Relaxed structures: amorphous SiO2/HfO2 with an oxide layer of 50% Gd and 50% Mg

Each slab has the added oxide between SiO2 below and HfO2 above. Learned potentials melted, quenched and relaxed it. DFT then relaxed only its middle, for up to 12 steps.

A slab (Gd4Hf24Mg4O106Si24), relaxed in r2SCAN:
162
Lattice="10.5 0 0 0 10.5 0 0 0 29" pbc="T T F"
O 8.34 2.939 5.368
O 9.342 5.638 5.607
O 2.795 9.296 5.798
O 0.24 7.899 5.931
O 4.373 0.968 5.956
O 0.444 3.66 5.966
Si 9.357 4.074 6.054
O 2.63 5.498 6.072
O 7.881 7.636 6.328
O 5.598 9.187 6.378
O 5.832 3.13 6.496
Si 9.432 7.019 6.475
Si 4.148 9.952 6.503
O 2.979 3.093 6.573
Si 1.805 4.212 6.698
O 5.072 6.774 6.666
Si 1.552 8.604 6.671
Si 4.413 2.364 6.804
Si 7.42 2.819 6.776
Si 6.339 7.835 6.942
Si 3.541 6.37 7.121
O 8.438 3.956 7.452
O 2.469 7.542 7.535
O 0.802 9.751 7.534
O 7.462 1.465 7.709
O 9.897 6.681 8.015
O 3.784 10.035 8.096
O 1.189 4.68 8.155
O 4.423 2.023 8.393
O 3.766 5.393 8.395
O 6.7 7.83 8.52
Si 0.62 0.262 8.774
O 9.77 1.144 8.76
O 1.883 1.278 8.774
Si 3.447 0.871 8.957
Si 0.252 5.694 9.016
Si 8.202 1.289 9.164
O 7.603 10.295 9.609
Si 3.023 5.844 9.832
O 1.474 6.411 9.83
Si 7.016 8.795 9.835
O 9.755 4.95 10.038
O 8.103 2.529 10.144
O 0.452 9.966 10.2
O 3.915 7.112 10.253
O 3.937 0.7 10.504
Mg 10.015 3.088 10.814
O 8.088 7.975 10.787
O 5.694 8.804 10.756
O 3.193 4.666 10.887
O 1.311 2.832 11.25
Gd 7.957 5.367 11.341
Si 4.977 7.466 11.398
O 6.315 1.807 11.546
O 9.403 1.175 11.609
Si 10.44 10.409 11.689
Si 4.762 1.391 11.772
Si 2.547 3.563 11.909
O 6.024 6.307 11.851
Si 7.88 1.98 12.058
O 3.848 2.629 12.245
O 8.382 3.51 12.335
Si 8.353 8.175 12.437
O 9.579 9.251 12.515
O 1.175 10.464 12.679
O 8.966 6.71 12.784
O 4.191 7.79 12.765
O 4.878 0.293 12.93
O 2.13 4.334 13.29
Gd 3.068 9.631 13.326
O 7.143 8.64 13.386
O 7.848 1.276 13.598
Mg 6.412 10.423 14.102
O 10.21 3.655 14.256
Mg 0.161 9.468 14.336
Gd 5.505 7.026 14.423
Si 1.229 4.161 14.629
Mg 9.509 6.409 14.682
O 1.835 8.493 14.756
O 0.045 0.765 15.049
Hf 9.169 2.206 15.027
O 7.641 5.889 15.018
O 4.817 9.099 15.087
O 2.92 0.526 15.211
O 0.876 5.672 15.215
O 9.71 8.188 15.478
O 3.8 6.204 15.614
O 1.887 3.138 15.673
O 5.574 0.921 15.75
O 7.571 3.207 15.752
Si 4.295 10.43 15.891
Hf 2.02 7.125 16.087
Si 7.429 4.782 16.16
Hf 1.376 1.365 16.463
O 5.861 4.792 16.503
O 10.026 2.48 16.878
Gd 5.837 2.472 17.293
O 8.367 10.424 17.258
Hf 9.564 8.778 17.361
O 3.757 10.232 17.385
O 8.335 5.013 17.503
O 0.558 10.226 17.492
O 3.902 3.654 17.724
Hf 4.43 5.597 17.676
O 3.399 7.372 17.669
O 0.855 7.431 17.779
O 7.996 7.733 17.98
O 7.632 2.471 18.528
O 2.027 1.46 18.597
Hf 9.472 3.537 18.583
O 0.892 3.927 18.73
O 5.947 0.424 18.776
O 5.898 5.807 18.974
Hf 7.906 0.526 19.051
Hf 4.066 0.124 19.245
Hf 7.712 6.368 19.235
Hf 2.668 3.452 19.29
Hf 2.355 7.453 19.343
Hf 0.617 0.18 19.445
O 3.247 5.472 19.504
O 9.365 9.492 19.547
O 9.677 1.736 19.747
O 9.256 5.266 19.809
O 4.035 8.745 19.847
O 4.124 2.044 19.873
O 1.454 9.051 19.939
O 2.73 0.169 21.414
O 7.981 0.169 21.404
O 2.73 3.668 21.413
O 7.981 3.667 21.403
O 2.731 7.167 21.414
O 7.982 7.167 21.403
O 0.007 0.163 21.605
O 5.255 0.163 21.608
O 0.008 3.664 21.603
O 5.256 3.663 21.608
O 0.009 7.165 21.601
O 5.256 7.162 21.606
Hf 4.143 1.914 21.9
Hf 9.395 1.914 21.888
Hf 4.143 5.413 21.899
Hf 9.395 5.414 21.888
Hf 4.144 8.913 21.898
Hf 9.395 8.913 21.887
Hf 1.478 0.162 22.996
Hf 6.732 0.162 22.99
Hf 1.478 3.663 22.996
Hf 6.732 3.662 22.99
Hf 1.477 7.163 22.995
Hf 6.731 7.162 22.989
O 0.331 1.913 23.416
O 2.772 1.917 23.372
O 5.585 1.912 23.421
O 8.025 1.916 23.36
O 0.331 5.414 23.417
O 2.772 5.413 23.371
O 5.584 5.413 23.421
O 8.024 5.415 23.358
O 0.33 8.912 23.418
O 2.772 8.915 23.37
O 5.584 8.912 23.421
O 8.024 8.915 23.358

A slab (Gd4Hf24Mg4O106Si24), relaxed in r2SCAN:
162
Lattice="10.5 0 0 0 10.5 0 0 0 29" pbc="T T F"
O 6.88 1.986 5.444
O 9.453 3.037 5.434
O 0.9 5.006 5.538
O 8.8 5.603 5.659
O 7.811 8.13 5.679
O 8.746 0.333 5.817
O 3.539 5.602 5.835
O 6.226 5.941 5.938
Si 8.409 1.913 6.02
O 1.839 7.519 6.048
O 4.389 0.881 6.097
O 4.967 3.49 6.143
Si 9.922 4.499 6.054
Si 2.026 5.938 6.301
Si 7.684 6.596 6.281
O 2.057 10.131 6.349
Si 5.539 1.998 6.367
O 10.185 8.838 6.367
Si 8.664 9.329 6.428
Si 4.941 5.082 6.454
Si 1.22 8.806 6.791
Si 3.386 0.126 7.138
O 8.416 2.32 7.591
O 10.035 4.465 7.683
O 3.985 9.291 7.824
O 5.978 1.661 7.913
O 1.813 5.718 7.902
O 7.998 6.759 7.895
O 8.048 9.364 7.948
O 4.933 5.23 8.057
O 3.024 1.074 8.382
O 1.264 8.725 8.412
O 1.68 3.224 8.48
Si 0.859 4.606 8.597
O 5.887 7.891 8.606
Si 7.259 2.281 8.707
Si 7.469 8.053 8.747
O 6.774 3.769 9.135
Si 4.512 8.521 9.125
Si 2.842 2.421 9.231
Si 5.292 4.436 9.404
O 4.179 3.24 9.541
O 3.605 7.369 9.808
Si 1.044 8.887 10.009
O 7.838 1.584 10.062
O 0.466 4.891 10.095
O 4.989 9.536 10.285
O 7.701 8.02 10.352
O 9.986 9.19 10.403
O 1.928 10.114 10.554
O 2.178 2.112 10.736
O 5.437 5.385 10.66
O 1.426 7.64 10.982
Mg 0.737 3.462 11.237
Si 2.973 7.221 11.312
Si 8.922 8.434 11.333
Si 8.325 2.134 11.545
Si 2.399 0.733 11.623
Gd 7.329 5.612 11.637
O 9.937 2.099 11.819
O 7.88 3.625 11.832
O 3.98 0.611 11.904
Si 4.665 9.646 11.87
O 9.311 7.015 11.989
O 3.007 5.873 12.204
O 3.701 8.372 12.227
O 7.645 1.15 12.659
O 6.042 9.486 12.686
O 8.562 9.228 12.751
O 1.653 0.663 13.042
O 1.511 3.844 12.969
Si 7.32 10.244 13.346
Si 2.156 5.25 13.477
O 6.899 5.923 13.675
O 1.009 6.4 13.782
Gd 0.293 2.167 13.948
Hf 9.972 7.594 13.854
O 3.907 10.042 14.341
O 0.42 9.142 14.486
O 7.098 10.305 14.922
O 2.764 5.156 14.983
Hf 2.111 10.058 14.963
O 0.076 4.002 15.196
O 9.355 6.519 15.289
Hf 7.384 5.843 15.509
Gd 5.083 8.793 15.601
O 9.181 1.869 15.66
O 1.744 1.322 15.822
Mg 0.72 5.737 15.763
O 7.071 7.771 15.911
Si 9.627 3.304 16.273
O 2.764 8.666 16.32
O 5.812 5.137 16.488
O 8.369 4.221 16.632
Mg 3.837 4.86 16.589
Gd 7.467 0.97 16.996
O 0.168 3.011 17.544
O 0.448 6.604 17.537
O 5.782 9.977 17.466
O 5.177 7.471 17.552
Hf 1.863 1.694 17.781
O 6.187 2.66 17.768
O 3.223 3.237 17.775
Hf 7.094 8.168 17.881
O 1.036 10.067 17.856
O 2.986 6.185 18.023
Hf 1.859 8.008 17.988
O 8.558 9.512 17.989
Mg 6.973 4.529 18.081
O 8.089 6.571 18.257
O 3.467 0.934 18.741
O 8.798 1.354 18.824
Hf 4.762 2.738 19.05
Hf 10.033 10.164 19.145
Hf 9.844 6.202 19.193
Hf 4.479 6.652 19.169
Hf 4.718 9.967 19.24
Hf 9.735 3.024 19.373
O 8.499 4.49 19.397
O 3.297 8.432 19.364
O 5.432 4.746 19.486
O 0.336 8.165 19.622
O 0.745 1.389 19.662
O 0.558 4.684 19.747
O 6.007 8.277 19.739
O 5.801 1.099 19.804
O 9.914 2.962 21.343
O 4.665 6.467 21.35
O 9.912 6.466 21.343
O 9.915 9.967 21.347
O 4.665 2.967 21.351
O 4.666 9.97 21.351
O 1.945 2.969 21.538
O 7.193 2.97 21.544
O 1.944 6.467 21.543
O 1.945 9.966 21.541
O 7.195 9.972 21.545
O 7.194 6.471 21.55
Hf 0.83 1.217 21.824
Hf 6.079 1.22 21.834
Hf 0.832 4.716 21.825
Hf 6.082 4.72 21.835
Hf 0.832 8.217 21.826
Hf 6.082 8.221 21.833
Hf 3.415 2.967 22.934
Hf 8.669 2.967 22.931
Hf 3.418 6.466 22.935
Hf 8.672 6.467 22.934
Hf 3.417 9.967 22.933
Hf 8.669 9.969 22.933
O 2.272 1.22 23.35
O 4.715 1.217 23.31
O 9.967 1.218 23.303
O 4.716 4.718 23.309
O 9.967 4.715 23.3
O 4.716 8.217 23.306
O 9.968 8.212 23.302
O 7.524 1.22 23.358
O 2.273 4.717 23.355
O 7.526 4.718 23.361
O 2.273 8.218 23.356
O 7.526 8.223 23.36

A slab (Gd4Hf24Mg4O106Si24), relaxed in r2SCAN:
162
Lattice="10.5 0 0 0 10.5 0 0 0 29" pbc="T T F"
O 8.882 0.385 5.117
O 0.942 1.291 5.21
O 3.593 0.827 5.344
O 0.524 9.231 5.339
O 6.196 0.616 5.429
O 0.556 6.672 5.571
Si 10.387 0.167 5.696
O 7.774 2.646 5.909
O 2.601 3.229 5.852
Si 7.65 1.052 5.962
Si 2.325 1.642 5.953
O 9.667 4.363 6.068
O 2.803 8.039 6.075
Si 1.197 8.036 6.192
Si 4.857 0.524 6.327
O 7.023 5.058 6.332
O 5.389 7.23 6.258
Si 0.125 5.529 6.637
Si 8.195 3.984 6.689
O 4.294 5.002 6.663
Si 5.708 5.776 6.92
Si 4.173 8.086 6.936
O 4.696 9.592 7.028
Si 2.924 4.26 7.067
O 10.269 0.291 7.307
O 1.544 5.079 7.297
O 7.701 0.554 7.514
O 2.305 1.253 7.556
O 4.858 1.587 7.585
O 9.619 6.216 7.731
O 0.794 8.129 7.789
O 8.791 8.791 8.211
Si 8.999 10.402 8.217
O 8.339 3.732 8.285
O 3.883 7.493 8.43
Si 3.509 1.893 8.462
O 3.242 3.494 8.472
O 5.988 5.991 8.508
Si 9.894 7.629 8.467
Si 4.905 6.747 9.449
O 9.189 1.119 9.502
Si 8.958 2.89 9.536
O 3.425 1.144 9.866
O 10.008 7.483 10.019
O 10.255 3.693 10.137
O 5.799 7.805 10.246
O 4.073 5.852 10.556
O 7.856 2.963 10.669
O 5.151 2.915 10.932
O 1.429 5.744 10.95
O 7.805 9.15 11.284
Si 0.188 4.742 11.355
Si 6.592 2.794 11.645
Si 2.827 6.207 11.612
Si 6.437 8.414 11.566
Mg 9.314 7.596 11.719
Gd 4.281 0.998 11.764
Gd 8.883 0.486 11.932
O 3.036 7.778 12.004
O 9.489 5.548 12.089
O 6.687 1.248 12.172
O 5.188 9.311 12.204
Mg 4.525 4.22 12.309
O 0.906 3.801 12.523
O 6.506 4.023 12.721
O 6.785 7.232 12.68
O 10.026 9.142 12.762
O 0.784 1.036 12.868
O 9.2 2.498 13.004
O 3.116 5.43 12.984
Si 3.948 8.604 13.084
O 3.725 2.621 13.18
Si 0.305 2.508 13.31
O 2.992 9.809 13.512
Gd 8.306 4.443 13.971
Hf 0.926 9.678 14.015
O 4.808 7.818 14.242
Si 6.439 7.46 14.294
Si 3.851 2.614 14.774
O 0.944 7.841 14.817
O 7.469 8.588 14.829
O 0.418 2.889 14.913
Gd 1.439 5.572 14.945
O 9.781 5.684 15.037
O 6.782 6.107 15.148
O 5.432 2.44 15.187
O 10.204 0.017 15.349
O 3.002 1.398 15.424
O 3.244 3.996 15.442
Mg 9.474 7.575 15.392
O 8.064 2.668 15.465
Hf 9.67 1.767 16.056
Mg 7.332 9.311 16.643
Hf 6.514 2.231 16.806
O 7.997 0.645 17.133
O 5.313 0.235 17.192
O 8.524 7.655 17.174
Hf 3.357 1.031 17.316
O 1.859 5.513 17.29
Hf 6.758 6.178 17.29
Hf 3.568 4.32 17.444
O 4.946 5.62 17.408
O 5.964 8.067 17.432
O 2.098 9.979 17.416
O 7.397 4.169 17.477
O 4.741 2.706 17.678
O 9.659 2.392 17.984
O 2.147 2.467 18.156
O 9.901 5.695 18.635
Hf 5.11 9.335 18.638
O 9.912 9.5 18.789
Hf 8.88 0.686 19.047
Hf 8.79 4.035 18.954
Hf 9.223 7.574 19.05
Hf 1.384 5.664 19.223
O 3.496 8.151 19.204
Hf 1.588 9.507 19.224
O 3.582 0.364 19.279
O 7.469 6.143 19.326
O 3.125 4.524 19.399
O 0.796 7.602 19.443
O 7.129 9.708 19.364
O 7.53 2.364 19.468
Si 1.401 2.419 19.617
O 0.621 0.974 19.702
O 0.511 3.793 19.755
O 4.962 2.533 20.706
O 5.014 6.018 20.664
O 5.017 9.476 20.751
O 2.425 2.41 20.996
O 8.439 4.266 21.007
O 8.505 7.817 21.006
O 8.489 0.665 21.066
O 2.47 6.102 21.148
Hf 4.082 0.778 21.201
Hf 4.08 4.302 21.159
Hf 3.985 7.699 21.156
O 2.485 9.519 21.176
Hf 6.947 2.512 21.422
Hf 6.947 6.016 21.421
Hf 6.947 9.513 21.424
O 6.057 0.763 22.047
O 6.058 4.264 22.039
O 6.056 7.763 22.048
O 0.032 2.503 22.078
O 0.031 6.009 22.081
O 0.031 9.507 22.089
Hf 9.469 0.761 22.794
Hf 9.471 4.262 22.781
Hf 9.469 7.762 22.79
O 3.109 0.759 22.967
Hf 1.783 2.508 23.014
O 3.111 4.263 22.966
Hf 1.784 6.01 23.016
O 3.113 7.762 22.978
Hf 1.784 9.507 23.02
O 8.255 2.511 23.141
O 8.253 6.005 23.137
O 8.252 9.507 23.147
O 0.743 0.762 23.863
O 0.744 4.256 23.854
O 0.743 7.756 23.861

A slab (Gd4Hf24Mg4O106Si24), relaxed in r2SCAN:
162
Lattice="10.5 0 0 0 10.5 0 0 0 29" pbc="T T F"
O 8.595 2.858 5.427
O 0.786 3.398 5.603
O 10.207 0.818 5.691
O 5.875 2.416 5.748
O 2.65 5.409 5.766
O 3.262 2.797 5.902
Si 10.053 2.413 6.029
O 3.583 8.041 5.975
O 1.741 9.798 5.968
O 4.184 0.282 6.188
Si 7.246 3.088 6.328
Si 2.167 3.931 6.307
Si 4.482 1.883 6.433
O 9.866 8.601 6.386
O 5.073 6.066 6.54
Si 0.245 10.005 6.502
O 7.181 4.684 6.611
Si 3.532 6.531 6.579
O 7.477 7.368 6.577
Si 3.209 9.513 6.563
Si 6.567 6.095 7.114
Si 8.673 8.107 7.41
O 10.048 2.59 7.639
O 7.49 2.323 7.737
O 2.063 4.099 7.941
O 4.572 2.184 8.022
O 2.935 6.519 8.1
O 0.291 10.341 8.092
O 3.147 9.309 8.165
O 8.343 9.506 8.204
Si 8.811 2.454 8.659
O 6.499 6.269 8.735
O 8.938 7.068 8.679
O 8.626 4.139 9.027
Si 2.335 5.307 9.012
Si 9.527 10.202 9.101
Si 5.355 1.789 9.341
Si 8.076 5.715 9.277
O 5.121 0.226 9.559
O 8.953 1.187 9.558
Si 3.676 9.859 9.606
O 1.119 5.859 9.94
O 2.56 0.441 10.056
O 3.364 4.643 10.097
O 6.024 2.85 10.217
O 9.789 9.685 10.606
O 3.904 8.727 10.715
O 7.864 5.597 10.855
Si 2.244 0.96 11.578
O 2.897 2.454 11.573
Si 3.215 4.063 11.638
Si 1.132 6.2 11.568
Mg 6.287 4.242 11.654
O 0.659 1.12 11.799
O 1.931 7.58 11.806
Si 9.863 0.14 11.985
O 10.103 6.191 12.083
Si 3.186 8.585 12.225
O 8.602 1.12 12.269
O 1.904 4.89 12.281
Si 8.701 5.393 12.336
O 8.98 3.774 12.471
O 4.528 4.412 12.457
O 2.8 10.221 12.524
O 6.623 2.846 12.978
Si 8.168 2.455 13.155
O 7.437 5.878 13.165
O 10.065 9.613 13.171
O 4.13 8.054 13.388
Mg 5.082 3.349 14.203
O 3.273 2.596 14.433
O 1.24 7.88 14.423
Gd 6.452 7.479 14.517
Si 10.415 8.73 14.505
O 9.052 7.754 14.641
O 8.575 2.205 14.684
Gd 1.607 4.001 14.735
O 10.033 5.235 14.921
Gd 4.142 0.619 15.358
O 5.755 9.394 15.541
O 5.182 6.2 15.604
Si 9.239 6.45 15.637
O 5.683 2.248 15.683
Gd 3.129 7.534 15.669
O 0.383 2.626 15.849
O 7.746 5.84 15.788
O 10.301 9.71 15.787
Mg 9.046 0.742 15.941
Mg 9.007 3.783 15.857
O 2.092 5.561 16.143
O 2.601 9.751 16.165
O 9.814 6.945 17.098
O 7.466 0.597 17.28
O 7.498 3.857 17.263
Hf 6.335 5.741 17.303
O 7.221 7.701 17.364
O 4.84 0.607 17.524
O 4.544 7.897 17.516
Hf 6.11 2.357 17.591
O 5.016 4.179 17.583
O 10.005 4.26 17.618
O 1.77 7.729 17.645
Hf 6.087 9.332 17.624
Hf 1.144 9.734 17.562
O 10.057 0.765 17.66
Hf 0.686 2.502 17.804
Hf 1.017 5.797 17.898
O 2.11 1.109 17.981
O 2.073 3.856 18.195
Hf 8.725 7.606 18.939
O 7.618 5.822 19.005
Hf 8.634 0.541 19.071
Hf 3.654 0.561 19.138
Hf 8.639 4.081 19.096
Hf 3.764 4.386 19.116
Hf 3.402 7.749 19.113
O 7.535 2.314 19.247
O 7.554 9.352 19.197
O 2.435 5.984 19.322
O 10.091 9.261 19.28
O 2.368 9.505 19.262
O 4.648 2.428 19.458
O 4.928 6.027 19.493
O 10.146 6.028 19.54
O 4.914 9.451 19.522
O 10.126 2.499 19.569
O 3.713 0.689 21.171
O 8.964 0.695 21.165
O 3.71 4.193 21.169
O 8.958 4.195 21.166
O 3.712 7.693 21.172
O 8.961 7.687 21.169
O 0.989 0.688 21.367
O 6.241 0.689 21.358
O 0.987 4.189 21.372
O 6.237 4.189 21.359
O 0.989 7.683 21.37
O 6.239 7.69 21.36
Hf 5.123 2.439 21.65
Hf 5.123 5.939 21.649
Hf 10.375 2.439 21.653
Hf 10.373 5.936 21.659
Hf 5.123 9.44 21.653
Hf 10.376 9.437 21.652
Hf 7.71 0.689 22.748
Hf 2.46 0.687 22.757
Hf 2.461 4.187 22.758
Hf 7.707 4.189 22.75
Hf 2.461 7.686 22.759
Hf 7.708 7.688 22.751
O 3.754 2.438 23.123
O 9.002 2.441 23.122
O 3.757 5.939 23.125
O 9.002 5.938 23.13
O 3.754 9.441 23.128
O 9.002 9.442 23.119
O 1.312 2.438 23.183
O 6.56 2.439 23.176
O 1.314 5.936 23.189
O 6.561 5.939 23.174
O 1.312 9.435 23.182
O 6.562 9.44 23.177

A slab (Gd4Hf24Mg4O106Si24), relaxed in r2SCAN:
162
Lattice="10.5 0 0 0 10.5 0 0 0 29" pbc="T T F"
O 2.804 2.815 5.48
O 8.186 3.61 5.461
O 5.684 2.677 5.627
O 4.209 0.537 5.691
O 9.304 6.249 5.718
O 7.726 0.898 5.845
O 0.268 4.088 5.801
O 0.856 7.983 5.902
Si 4.201 2.12 6.053
Si 7.235 2.443 6.136
Si 9.264 4.665 6.134
O 8.827 8.846 6.144
O 6.186 9.282 6.123
O 3.549 8.567 6.21
Si 1.425 3.113 6.371
Si 9.853 7.605 6.454
Si 4.667 9.713 6.511
Si 7.643 9.903 6.537
O 0.707 1.694 6.765
Si 2.077 8.446 6.886
O 1.689 9.894 7.49
O 4.124 2.274 7.659
O 8.797 4.752 7.689
O 7.365 2.613 7.758
O 1.978 3.761 7.757
Si 0.971 0.713 8.048
O 2.145 7.383 8.119
O 10.065 7.369 8.08
O 4.688 10.034 8.1
O 7.71 10.076 8.147
Si 2.926 2.761 8.626
Si 7.881 3.848 8.675
O 10.11 0.345 8.811
O 1.993 1.491 9.055
Si 0.854 7.152 9.083
Si 8.53 0.755 9.166
O 8.678 2.534 9.587
O 7.024 4.809 9.571
Si 4.587 10.127 9.688
O 1.104 5.739 9.84
O 3.069 3.695 9.936
O 3.126 9.644 10.05
O 5.208 1.059 10.202
O 0.854 8.34 10.166
O 7.806 0.41 10.587
Si 1.761 4.44 10.647
O 5.611 9.303 10.75
Si 1.985 9.112 11.049
O 0.606 3.493 11.104
Si 6.789 5.256 11.145
Si 6.298 0.317 11.241
O 5.309 4.622 11.388
O 6.868 6.798 11.475
O 1.307 10.494 11.642
Mg 9.441 2.912 11.745
O 8.035 4.466 11.947
O 2.574 5.129 11.945
Mg 5.339 7.803 12.163
O 2.549 8.174 12.197
O 9.592 9.096 12.157
Si 4.148 4.862 12.5
Si 0.007 10.302 12.545
O 6.127 0.592 12.77
Mg 1.417 6.691 12.837
O 9.609 1.194 12.872
O 9.892 6.266 12.98
O 4.465 6.287 13.174
Si 8.787 5.125 13.341
O 4.226 3.564 13.45
Gd 8.408 8.037 13.638
O 9.563 3.771 13.794
O 6.219 8.399 13.845
O 7.633 5.844 14.226
O 0.36 10.225 14.217
Si 9.431 0.633 14.498
O 1.482 7.168 14.712
O 8.124 10.265 14.67
O 2.179 3.29 14.938
Gd 5.824 10.352 14.909
Si 3.828 3.309 15.033
Gd 5.529 6.624 15.108
Hf 0.34 3.469 15.429
O 9.748 1.716 15.612
O 4.413 1.856 15.558
O 9.605 7.977 15.577
O 4.395 4.688 15.748
O 4.242 8.65 15.687
Si 0.286 6.87 15.758
Gd 1.98 9.227 15.762
O 10.368 5.327 15.988
O 0.926 7.479 17.155
O 0.572 3.045 17.338
O 5.835 6.769 17.325
O 0.538 10.227 17.331
O 5.729 10.353 17.307
O 3.137 10.203 17.503
O 8.537 3.214 17.641
O 5.706 3.253 17.612
O 8.498 10.29 17.61
O 3.211 3.279 17.663
O 3.351 6.759 17.678
Hf 4.517 1.594 17.833
O 8.708 6.803 17.773
Hf 4.512 8.517 17.815
Hf 9.686 1.517 17.884
Hf 4.485 4.959 17.9
Hf 9.672 8.599 17.901
Mg 9.544 4.971 17.969
O 0.762 5.137 18.919
Hf 1.786 3.327 19.05
Hf 7.116 3.296 19.08
Hf 7.166 6.746 19.062
Hf 1.868 6.809 19.07
Hf 1.81 10.292 19.089
Hf 7.059 10.294 19.065
O 5.974 8.535 19.185
O 0.651 1.511 19.288
O 5.922 1.472 19.299
O 5.94 5.09 19.275
O 0.644 8.54 19.335
O 3.199 1.468 19.471
O 8.44 1.498 19.535
O 3.191 5.007 19.549
O 3.217 8.584 19.492
O 8.387 4.996 19.587
O 8.437 8.596 19.551
O 2.027 3.274 21.178
O 7.278 3.282 21.182
O 2.033 6.78 21.177
O 7.281 6.779 21.183
O 2.031 10.285 21.182
O 7.282 10.279 21.182
O 4.556 3.277 21.375
O 9.806 3.28 21.378
O 4.559 6.78 21.379
O 9.808 6.778 21.372
O 4.56 10.28 21.373
O 9.808 10.279 21.38
Hf 3.441 1.528 21.666
Hf 8.694 1.528 21.666
Hf 3.445 5.028 21.661
Hf 8.692 5.029 21.666
Hf 3.446 8.53 21.663
Hf 8.694 8.528 21.666
Hf 0.779 3.277 22.765
Hf 6.027 3.278 22.766
Hf 0.78 6.777 22.761
Hf 6.031 6.778 22.769
Hf 0.78 10.278 22.767
Hf 6.029 10.278 22.766
O 2.073 1.53 23.141
O 7.321 1.531 23.137
O 2.074 5.028 23.132
O 7.324 5.03 23.141
O 2.074 8.53 23.133
O 7.324 8.528 23.139
O 4.88 1.528 23.192
O 10.131 1.529 23.193
O 4.882 5.028 23.19
O 10.133 5.031 23.191
O 4.883 8.532 23.194
O 10.133 8.526 23.192

A slab (Gd4Hf24Mg4O106Si24), relaxed in r2SCAN:
162
Lattice="10.5 0 0 0 10.5 0 0 0 29" pbc="T T F"
O 7.322 1.73 5.402
O 6.641 9.567 5.482
O 9.236 10.458 5.511
O 0.609 8.67 5.627
O 7.77 4.581 5.72
O 7.495 7.1 5.668
O 1.306 0.767 5.871
O 10.034 6.24 5.934
Si 7.697 0.242 5.955
O 2.22 6.694 6.128
O 4.83 7.526 6.07
Si 6.352 8.117 6.214
Si 0.179 10.134 6.165
O 3.028 2.708 6.341
Si 7.357 3.101 6.309
Si 8.454 5.959 6.31
O 4.219 4.967 6.43
Si 0.727 7.261 6.428
Si 3.73 6.478 6.694
O 5.844 3.1 6.926
Si 1.938 1.7 7.043
Si 4.263 3.494 7.097
O 8.655 2.882 7.237
O 7.672 0.173 7.589
O 0.671 2.4 7.844
O 6.643 8.289 7.797
O 0.143 10.117 7.796
O 8.443 6.073 7.943
O 0.541 7.594 8.028
O 2.887 0.908 8.129
O 3.634 6.554 8.292
Si 9.725 2.888 8.425
Si 7.491 9.409 8.598
O 3.903 3.24 8.689
Si 0.024 8.908 8.876
O 10.012 4.357 9.059
O 8.909 8.776 9.135
Si 3.722 1.734 9.272
Si 8.724 5.328 9.324
O 5.244 1.156 9.363
O 9.233 1.917 9.627
O 7.352 4.542 9.83
Si 4.095 6.82 9.83
O 5.741 6.731 9.933
O 6.775 9.726 10.026
O 3.47 8.301 10.163
O 0.856 8.99 10.211
O 8.449 6.522 10.483
Si 6.059 0.574 10.617
O 3.052 1.631 10.735
Si 6.85 5.854 10.709
O 3.547 5.79 10.925
Si 8.942 1.341 11.133
Si 2.165 8.573 11.12
Mg 8.636 8.52 11.248
O 7.226 1.487 11.321
O 9.246 10.31 11.325
O 5.033 0.422 11.868
O 1.695 7.266 11.93
O 2.506 9.871 12.016
Si 3.385 0.736 12.079
O 9.617 2.299 12.244
O 6.604 5.707 12.26
Si 2.979 6.27 12.447
O 7.715 8.092 12.88
O 3.954 7.321 13.134
O 2.54 4.944 13.195
Mg 6.523 1.315 13.381
O 3.157 1.361 13.504
Si 7.318 6.619 13.471
O 8.748 5.874 13.69
Si 9.498 2.031 13.887
O 8.381 0.856 14.018
Mg 7.861 9.476 14.326
O 5.971 9.995 14.332
O 8.827 3.382 14.496
O 0.437 1.771 14.578
Mg 4.853 8.205 14.557
O 6.257 6.622 14.678
O 5.921 2.568 14.792
Si 9.267 4.91 14.895
Gd 2.153 3.895 15.002
Gd 2.045 0.354 15.239
O 0.296 4.98 15.289
Gd 5.893 4.465 15.817
O 3.647 9.313 15.891
Gd 5.383 0.753 15.954
O 3.71 5.166 16.013
O 8.378 8.794 15.992
O 3.276 1.907 16.071
O 8.224 5.315 16.096
O 1.962 0.194 17.612
O 7.148 0.498 17.6
O 2.093 3.756 17.744
O 2.045 7.25 17.682
O 9.75 0.33 17.81
O 4.701 3.605 17.782
O 7.283 3.58 17.756
O 4.606 7.255 17.77
Hf 8.625 9.116 17.804
O 9.815 3.611 17.893
Hf 3.242 5.555 17.933
Hf 3.254 8.944 17.924
O 4.5 0.275 17.98
Hf 8.685 5.32 18.033
O 9.563 7.203 17.965
Hf 3.211 2.035 18.11
Hf 8.509 1.979 18.258
O 6.985 8.834 19.007
O 7.012 5.689 19.07
Hf 0.667 0.188 19.306
Hf 5.944 0.214 19.335
Hf 0.733 3.749 19.341
Hf 5.924 3.695 19.327
Hf 0.654 7.261 19.287
Hf 5.758 7.25 19.369
O 1.78 1.947 19.534
O 1.774 5.522 19.477
O 1.819 8.984 19.462
O 7.088 1.943 19.694
O 4.535 5.445 19.724
O 9.782 1.941 19.833
O 4.564 2.026 19.781
O 9.801 5.394 19.798
O 4.539 8.973 19.771
O 9.816 9.042 19.756
O 0.463 0.221 21.44
O 5.712 0.221 21.429
O 0.462 3.719 21.436
O 5.71 3.724 21.429
O 0.464 7.224 21.435
O 5.711 7.22 21.427
O 3.184 0.224 21.622
O 8.437 0.221 21.629
O 3.181 3.721 21.621
O 8.436 3.723 21.629
O 3.185 7.222 21.629
O 8.434 7.225 21.624
Hf 4.301 1.974 21.909
Hf 9.553 1.973 21.921
Hf 4.298 5.471 21.911
Hf 9.549 5.475 21.915
Hf 4.301 8.974 21.909
Hf 9.553 8.972 21.92
Hf 1.719 0.221 23.02
Hf 6.965 0.22 23.015
Hf 1.714 3.72 23.019
Hf 6.962 3.721 23.015
Hf 1.714 7.221 23.02
Hf 6.962 7.221 23.014
O 0.42 1.973 23.397
O 2.864 1.972 23.438
O 5.668 1.974 23.382
O 8.109 1.972 23.442
O 0.417 5.476 23.387
O 2.859 5.468 23.439
O 5.664 5.472 23.386
O 8.107 5.474 23.439
O 0.423 8.971 23.395
O 2.865 8.975 23.438
O 5.669 8.973 23.383
O 8.111 8.97 23.442
